Relaxed surfaces of AuAlO2 (P63/mmc)

Miller indices refer to the conventional cell with roughly a = 2.9 Å, c = 11.9 Å. A slab's termination, or an adsorbate's site, needn't be the most stable one. Unless it was free, the lattice is the bulk crystal's, which may come from another functional.

A (10-10) slab (10 Al, 10 Au and 20 O atoms), relaxed in r2SCAN+rVV10:
40
Lattice="2.8897 0 0 0 12.2016 0 0 0 25.8985" pbc="T T F"
Au 0 9.151 7.034
O 0 7.059 7.161
O 0 11.244 7.161
Al 1.445 6.321 7.981
Al 1.445 11.982 7.981
O 0 0.938 8.683
Au 0 3.05 8.657
O 0 5.162 8.683
Au 1.445 9.151 9.628
O 1.445 7.041 9.675
O 1.445 11.261 9.675
Al 0 0.033 10.448
Al 0 6.068 10.448
Au 1.445 3.05 11.246
O 1.445 0.963 11.266
O 1.445 5.138 11.266
O 0 7.031 12.118
Au 0 9.151 12.128
O 0 11.272 12.118
Al 1.445 0 12.949
Al 1.445 6.101 12.949
O 0 0.93 13.781
Au 0 3.05 13.771
O 0 5.171 13.781
O 1.445 7.064 14.632
O 1.445 11.239 14.632
Au 1.445 9.151 14.653
Al 0 6.133 15.45
Al 0 12.169 15.45
O 1.445 0.941 16.223
O 1.445 5.16 16.223
Au 1.445 3.05 16.271
O 0 7.039 17.216
Au 0 9.151 17.242
O 0 11.263 17.216
Al 1.445 0.22 17.917
Al 1.445 5.881 17.917
O 0 0.958 18.737
O 0 5.143 18.737
Au 0 3.05 18.864

A (20-21) slab (18 Al, 18 Au and 36 O atoms), relaxed in r2SCAN+rVV10 with the first 29 atoms held:
72
Lattice="2.8897 0 0 1.4448 24.5312 0 0 0 26.4599" pbc="T T F"
Al 2.89 11.627 10.955
O 1.445 4.535 11.067
Au 1.445 20.816 11.059
O 1.445 22.912 11.274
Al 2.89 17.696 11.578
O 1.445 12.48 11.882
O 2.89 6.326 12.089
Au 1.445 14.577 12.096
Al 2.89 23.765 12.2
Au 2.89 8.423 12.304
O 1.445 16.673 12.311
O 2.89 10.519 12.519
Al 1.445 5.303 12.823
O 2.89 0.087 13.126
Au 2.89 2.184 13.341
O 2.89 18.464 13.334
Al 1.445 11.372 13.445
Au 2.89 20.561 13.549
O 2.89 4.28 13.556
O 2.89 22.657 13.764
Al 1.445 17.441 14.067
O 2.89 12.225 14.371
O 1.445 6.071 14.578
Au 2.89 14.321 14.586
Al 1.445 23.51 14.69
Au 1.445 8.167 14.793
O 2.89 16.418 14.801
O 1.445 10.264 15.008
Al 2.89 5.048 15.312
O 2.89 6.962 7.201
Au 2.89 8.995 7.25
O 2.89 11.057 7.573
Al 1.445 6.047 7.967
Au 2.89 2.009 8.384
O 2.89 19.053 8.431
O 2.89 4.947 8.527
Al 1.445 11.709 8.472
Au 2.89 21.155 8.506
O 2.89 23.197 8.82
Al 1.445 18.207 9.149
O 2.89 12.767 9.3
Au 2.89 14.871 9.51
O 1.445 6.664 9.729
O 2.89 16.979 9.717
Al 1.445 23.939 9.67
Au 1.445 8.708 9.845
O 1.445 10.783 10.065
Al 2.89 5.544 10.3
O 1.445 0.342 10.644
Au 1.445 2.441 10.786
O 1.445 18.727 10.915
O 2.89 24.376 15.567
Au 1.445 1.927 15.82
O 1.445 18.204 15.935
O 1.445 4.015 15.989
Al 2.89 11.088 15.974
Au 1.445 20.301 16.141
O 1.445 22.404 16.352
Al 2.89 16.994 16.534
O 1.445 12.009 16.849
O 2.89 5.78 17.165
Au 1.445 14.082 17.163
Al 2.89 23.469 17.17
Au 2.89 7.892 17.322
O 1.445 16.164 17.269
O 2.89 9.923 17.459
Al 1.445 4.577 17.745
O 1.445 24.132 18.062
Au 2.89 1.659 18.403
O 2.89 3.738 18.479
Al 1.446 11.078 18.518
O 2.89 11.521 19.337

A (21-30) slab (22 Al, 22 Au and 44 O atoms), relaxed in r2SCAN+rVV10:
88
Lattice="7.6454 0 0 0 12.2016 0 0 0 24.3093" pbc="T T F"
O 0.676 7.012 7.136
Au 0.652 9.151 7.055
O 0.676 11.29 7.136
Au 3.635 3.05 7.615
Al 2.097 0.021 7.684
O 3.589 0.957 7.672
O 3.589 5.143 7.672
Al 2.097 6.08 7.684
Au 5.503 9.151 7.984
O 5.536 7.099 8.084
O 5.536 11.204 8.084
Al 7.12 6.351 8.42
Al 7.12 11.952 8.42
O 0.962 0.959 8.721
Au 0.983 3.05 8.653
O 0.962 5.142 8.721
Au 2.771 9.151 8.981
O 2.744 7.058 9.057
O 2.744 11.245 9.057
Al 4.4 0.006 9.177
Al 4.4 6.095 9.177
O 6.009 0.937 9.53
Au 5.961 3.05 9.495
O 6.009 5.164 9.53
O 0.044 7.068 10.013
Au 0.038 9.151 9.983
O 0.044 11.235 10.013
Al 1.647 0.019 10.344
Al 1.647 6.082 10.344
Au 3.259 3.05 10.548
O 3.271 0.95 10.558
O 3.271 5.151 10.558
O 4.918 7.034 10.876
Au 4.931 9.151 10.883
O 4.918 11.269 10.876
Al 6.535 0.009 11.184
Al 6.535 6.091 11.184
O 0.53 0.947 11.534
Au 0.526 3.05 11.509
O 0.53 5.153 11.534
O 2.192 7.044 11.874
Au 2.208 9.151 11.883
O 2.192 11.259 11.874
Al 3.823 0 12.155
Al 3.823 6.101 12.155
O 5.454 0.943 12.435
Au 5.437 3.05 12.427
O 5.454 5.158 12.435
O 7.115 7.048 12.776
Au 7.119 9.151 12.8
O 7.115 11.254 12.776
Al 1.111 6.11 13.125
Al 1.111 12.192 13.125
O 2.727 0.933 13.434
Au 2.714 3.05 13.426
O 2.727 5.168 13.434
O 4.375 7.051 13.751
Au 4.387 9.151 13.761
O 4.375 11.251 13.751
Al 5.999 6.12 13.965
Al 5.999 12.182 13.965
O 7.602 0.967 14.297
Au 7.607 3.05 14.327
O 7.602 5.134 14.297
O 1.636 7.038 14.779
Au 1.684 9.151 14.815
O 1.636 11.265 14.779
Al 3.245 6.106 15.133
Al 3.245 12.196 15.133
O 4.902 0.957 15.253
Au 4.874 3.05 15.328
O 4.902 5.144 15.253
O 6.683 7.06 15.588
O 6.683 11.243 15.588
Au 6.662 9.151 15.656
Al 0.525 0.25 15.889
Al 0.525 5.851 15.889
O 2.11 0.998 16.226
O 2.11 5.103 16.226
Au 2.142 3.05 16.325
Al 5.549 6.122 16.625
O 4.057 7.058 16.637
O 4.057 11.244 16.637
Al 5.549 12.181 16.625
Au 4.011 9.151 16.695
O 6.969 0.912 17.173
O 6.969 5.189 17.173
Au 6.994 3.05 17.254

A (10-11) slab (10 Al, 10 Au and 20 O atoms), relaxed in r2SCAN+rVV10 with the first 16 atoms held:
40
Lattice="2.8897 0 0 1.4448 12.4556 0 0 0 26.8861" pbc="T T F"
Al 2.89 10.947 11.415
O 2.89 5.559 12.013
Au 2.89 7.624 12.436
O 1.445 11.703 12.422
Al 1.445 4.468 12.641
Au 2.89 1.312 12.845
O 2.89 9.688 12.86
O 2.89 3.376 13.268
Al 1.445 10.444 13.866
O 1.445 5.057 14.465
Au 1.445 7.121 14.888
O 2.89 11.201 14.873
Al 2.89 3.965 15.092
Au 1.445 0.809 15.296
O 1.445 9.185 15.311
O 1.445 2.874 15.72
O 2.89 6.736 7.235
Au 2.89 8.757 7.494
Au 2.89 1.717 7.916
Al 1.445 5.742 7.888
O 2.89 10.759 8.002
O 2.89 4.579 8.319
Al 1.445 11.39 8.925
O 1.445 6.147 9.713
Au 1.445 8.176 10.025
O 2.89 12.215 9.983
Al 2.89 4.968 10.148
Au 1.445 1.819 10.336
O 1.445 10.2 10.427
O 1.445 3.864 10.793
Al 2.89 9.913 16.353
O 2.89 4.531 17.028
O 1.445 10.744 17.313
Au 2.89 6.606 17.382
Al 1.445 3.277 17.503
O 2.89 8.611 17.719
Au 2.89 0.316 17.833
O 2.89 2.368 18.145
Al 1.445 9.655 18.884
O 2.89 10.021 19.738
